Relaxed surfaces of Zr7C5Ga4 (P-3m1)

Miller indices refer to the conventional cell with roughly a = 3.3 Å, c = 25.6 Å. A slab's termination, or an adsorbate's site, needn't be the most stable one. Unless it was free, the lattice is the bulk crystal's, which may come from another functional.

A (0001) slab with F added as an adsorbate (20 C, 1 F, 16 Ga and 28 Zr atoms), relaxed in r2SCAN with the first 32 atoms held:
65
Lattice="6.6918 0 0 -3.3459 5.7953 0 0 0 38.8372" pbc="T T F"
Ga 0 1.932 6.264
Ga 3.346 1.932 6.264
Ga -1.673 4.829 6.264
Ga 1.673 4.829 6.264
Zr 0 0 8.451
Zr 3.346 0 8.451
Zr -1.673 2.898 8.451
Zr 1.673 2.898 8.451
C 1.673 0.966 9.635
C 5.019 0.966 9.635
C 0 3.864 9.635
C 3.346 3.864 9.635
Zr 0 1.932 11.089
Zr 3.346 1.932 11.089
Zr -1.673 4.829 11.089
Zr 1.673 4.829 11.089
C 0 0 12.407
C 3.346 0 12.407
C -1.673 2.898 12.407
C 1.673 2.898 12.407
Zr 1.673 0.966 13.724
Zr 5.019 0.966 13.724
Zr 0 3.864 13.724
Zr 3.346 3.864 13.724
C 0 1.932 15.173
C 3.346 1.932 15.173
C -1.673 4.829 15.173
C 1.673 4.829 15.173
Zr 0 0 16.361
Zr 3.346 0 16.361
Zr -1.673 2.898 16.361
Zr 1.673 2.898 16.361
Ga 1.629 0.941 18.559
Ga 5.063 0.941 18.559
Ga 3.346 3.914 18.559
Ga 0 3.864 18.653
Ga 0 0 20.448
Ga 3.346 0.125 20.429
Ga 1.781 2.835 20.429
Ga 4.911 2.835 20.429
Zr 0 1.935 22.703
Zr 3.346 1.932 22.733
Zr -1.671 4.828 22.703
Zr 1.671 4.828 22.703
C 1.665 0.961 23.874
C 5.026 0.961 23.874
C 0 3.864 23.859
C 3.346 3.872 23.874
Zr 0 0 25.289
Zr -1.667 2.901 25.301
Zr 1.667 2.901 25.301
Zr 0 5.788 25.301
C 3.346 1.932 26.65
C 0 1.947 26.716
C -1.66 4.822 26.716
C 1.66 4.822 26.716
Zr 1.672 0.965 27.861
Zr 5.02 0.965 27.861
Zr 3.346 3.865 27.861
Zr 0 3.864 27.968
Ga 0 0 30.108
Ga 3.346 0.421 30.098
Ga 2.037 2.687 30.098
Ga 4.655 2.687 30.098
F 0 0 31.862

A (0001) slab with F added as an adsorbate (20 C, 1 F, 16 Ga and 28 Zr atoms), relaxed in r2SCAN with the first 32 atoms held:
65
Lattice="6.6918 0 0 -3.3459 5.7953 0 0 0 38.8372" pbc="T T F"
Ga 0 0 6.308
Ga 3.346 0 6.308
Ga -1.673 2.898 6.308
Ga 1.673 2.898 6.308
Zr 1.673 0.966 8.505
Zr 5.019 0.966 8.505
Zr 0 3.864 8.505
Zr 3.346 3.864 8.505
C 0 1.932 9.703
C 3.346 1.932 9.703
C -1.673 4.829 9.703
C 1.673 4.829 9.703
Zr 0 0 11.097
Zr 3.346 0 11.097
Zr -1.673 2.898 11.097
Zr 1.673 2.898 11.097
C 1.673 0.966 12.512
C 5.019 0.966 12.512
C 0 3.864 12.512
C 3.346 3.864 12.512
Zr 0 1.932 13.676
Zr 3.346 1.932 13.676
Zr -1.673 4.829 13.676
Zr 1.673 4.829 13.676
Ga 0 0 15.945
Ga 3.346 0 15.945
Ga -1.673 2.898 15.945
Ga 1.673 2.898 15.945
Ga 1.673 0.966 17.774
Ga 5.019 0.966 17.774
Ga 0 3.864 17.774
Ga 3.346 3.864 17.774
Zr 0 0 19.993
Zr 3.346 0 19.993
Zr -1.673 2.898 19.993
Zr 1.673 2.898 19.99
C 0 1.932 21.178
C 3.346 1.932 21.178
C -1.673 4.829 21.177
C 1.673 4.83 21.178
Zr 1.673 0.967 22.623
Zr 5.019 0.966 22.622
Zr 0.001 3.863 22.623
Zr 3.345 3.863 22.623
C -1.673 2.902 23.949
C 1.673 2.898 23.945
C -3.342 5.793 23.949
C -0.003 5.793 23.949
Zr -1.673 4.829 25.244
Zr 0.002 1.933 25.26
Zr 3.343 1.933 25.26
Zr 1.673 4.827 25.26
C 1.673 0.98 26.74
C 5.019 0.966 26.667
C 0.012 3.857 26.74
C 3.334 3.857 26.74
Zr 0 0 27.87
Zr 3.346 0 27.87
Zr -1.673 2.898 27.87
Zr 1.673 2.898 27.98
Ga -0.361 1.723 30.095
Ga 3.707 1.723 30.095
Ga -1.673 4.829 30.115
Ga 1.673 5.246 30.095
F -1.673 4.829 31.87

A (0001) slab (20 C, 16 Ga and 28 Zr atoms), relaxed in r2SCAN with the first 32 atoms held:
64
Lattice="6.6918 0 0 -3.3459 5.7953 0 0 0 38.8372" pbc="T T F"
Ga 0 0 6.308
Ga 3.346 0 6.308
Ga -1.673 2.898 6.308
Ga 1.673 2.898 6.308
Zr 1.673 0.966 8.505
Zr 5.019 0.966 8.505
Zr 0 3.864 8.505
Zr 3.346 3.864 8.505
C 0 1.932 9.703
C 3.346 1.932 9.703
C -1.673 4.829 9.703
C 1.673 4.829 9.703
Zr 0 0 11.097
Zr 3.346 0 11.097
Zr -1.673 2.898 11.097
Zr 1.673 2.898 11.097
C 1.673 0.966 12.512
C 5.019 0.966 12.512
C 0 3.864 12.512
C 3.346 3.864 12.512
Zr 0 1.932 13.676
Zr 3.346 1.932 13.676
Zr -1.673 4.829 13.676
Zr 1.673 4.829 13.676
Ga 0 0 15.945
Ga 3.346 0 15.945
Ga -1.673 2.898 15.945
Ga 1.673 2.898 15.945
Ga 1.673 0.966 17.774
Ga 5.019 0.966 17.774
Ga 0 3.864 17.774
Ga 3.346 3.864 17.774
Zr 0 0 19.991
Zr 3.346 0 19.991
Zr -1.673 2.898 19.991
Zr 1.673 2.898 19.988
C 0 1.932 21.175
C 3.346 1.932 21.175
C -1.673 4.829 21.177
C 1.673 4.829 21.175
Zr 1.673 0.967 22.621
Zr 5.019 0.966 22.624
Zr 0.001 3.863 22.621
Zr 3.345 3.863 22.621
C -1.673 2.9 23.945
C 1.673 2.898 23.94
C -3.344 5.794 23.945
C -0.002 5.794 23.945
Zr -1.673 4.829 25.244
Zr 0.007 1.936 25.26
Zr 3.339 1.936 25.26
Zr 1.673 4.821 25.26
C 1.673 0.979 26.731
C 5.019 0.966 26.669
C 0.011 3.857 26.731
C 3.334 3.857 26.731
Zr 3.351 0.003 27.866
Zr 6.687 0.003 27.866
Zr 5.019 2.892 27.866
Zr 1.673 2.898 27.988
Ga -1.673 4.829 30.004
Ga -0.275 1.773 30.123
Ga 3.621 1.773 30.123
Ga 1.673 5.147 30.123

A (0001) slab (20 C, 16 Ga and 28 Zr atoms), relaxed in r2SCAN with the first 32 atoms held:
64
Lattice="6.6918 0 0 -3.3459 5.7953 0 0 0 38.8372" pbc="T T F"
Ga 0 1.932 6.264
Ga 3.346 1.932 6.264
Ga -1.673 4.829 6.264
Ga 1.673 4.829 6.264
Zr 0 0 8.451
Zr 3.346 0 8.451
Zr -1.673 2.898 8.451
Zr 1.673 2.898 8.451
C 1.673 0.966 9.635
C 5.019 0.966 9.635
C 0 3.864 9.635
C 3.346 3.864 9.635
Zr 0 1.932 11.089
Zr 3.346 1.932 11.089
Zr -1.673 4.829 11.089
Zr 1.673 4.829 11.089
C 0 0 12.407
C 3.346 0 12.407
C -1.673 2.898 12.407
C 1.673 2.898 12.407
Zr 1.673 0.966 13.724
Zr 5.019 0.966 13.724
Zr 0 3.864 13.724
Zr 3.346 3.864 13.724
C 0 1.932 15.173
C 3.346 1.932 15.173
C -1.673 4.829 15.173
C 1.673 4.829 15.173
Zr 0 0 16.361
Zr 3.346 0 16.361
Zr -1.673 2.898 16.361
Zr 1.673 2.898 16.361
Ga 1.626 0.939 18.554
Ga 5.066 0.939 18.554
Ga 3.346 3.918 18.554
Ga 0 3.864 18.659
Ga 0 0 20.438
Ga 3.346 0.135 20.422
Ga 1.79 2.83 20.422
Ga 4.902 2.83 20.422
Zr 0 1.935 22.689
Zr 3.346 1.932 22.729
Zr -1.67 4.828 22.689
Zr 1.67 4.828 22.689
C 0 3.864 23.846
C 1.664 0.961 23.861
C 5.028 0.961 23.861
C 3.346 3.874 23.861
Zr 0 0 25.275
Zr -1.662 2.904 25.291
Zr 1.662 2.904 25.291
Zr 0 5.783 25.291
C 3.346 1.932 26.637
C 0 1.944 26.698
C -1.663 4.823 26.698
C 1.663 4.823 26.698
Zr 1.678 0.969 27.845
Zr 5.014 0.969 27.845
Zr 3.346 3.858 27.845
Zr 0 3.864 27.968
Ga 0 0 29.992
Ga 3.346 0.313 30.123
Ga 1.944 2.741 30.123
Ga 4.748 2.741 30.123
